Relaxed crystal structures

CdAlAsSe (Pca21), relaxed in r2SCAN:
{"group": "Pca2_1", "cell": {"a": 7.175, "b": 8.366, "c": 6.77}, "sites": [["Cd", "4a", 0.0777, 0.6517, 0], ["Al", "4a", 0.0847, 0.114, -0.0088], ["As", "4a", 0.1003, 0.1052, 0.3538], ["Se", "4a", 0.0622, 0.6357, 0.3955]]}

Sr2In2O5 (Ima2), relaxed in PBEsol:
{"group": "Ima2", "cell": {"a": 15.71, "b": 6.063, "c": 5.829}, "sites": [["Sr", "8c", 0.1072, 0.0255, 0], ["In", "4a", 0, 0, 0.4852], ["In", "4b", 0.25, 0.5636, 0.0248], ["O", "4b", 0.25, 0.6166, 0.3834], ["O", "8c", 0.0177, 0.7428, 0.2402], ["O", "8c", 0.1387, 0.0825, 0.4351]]}
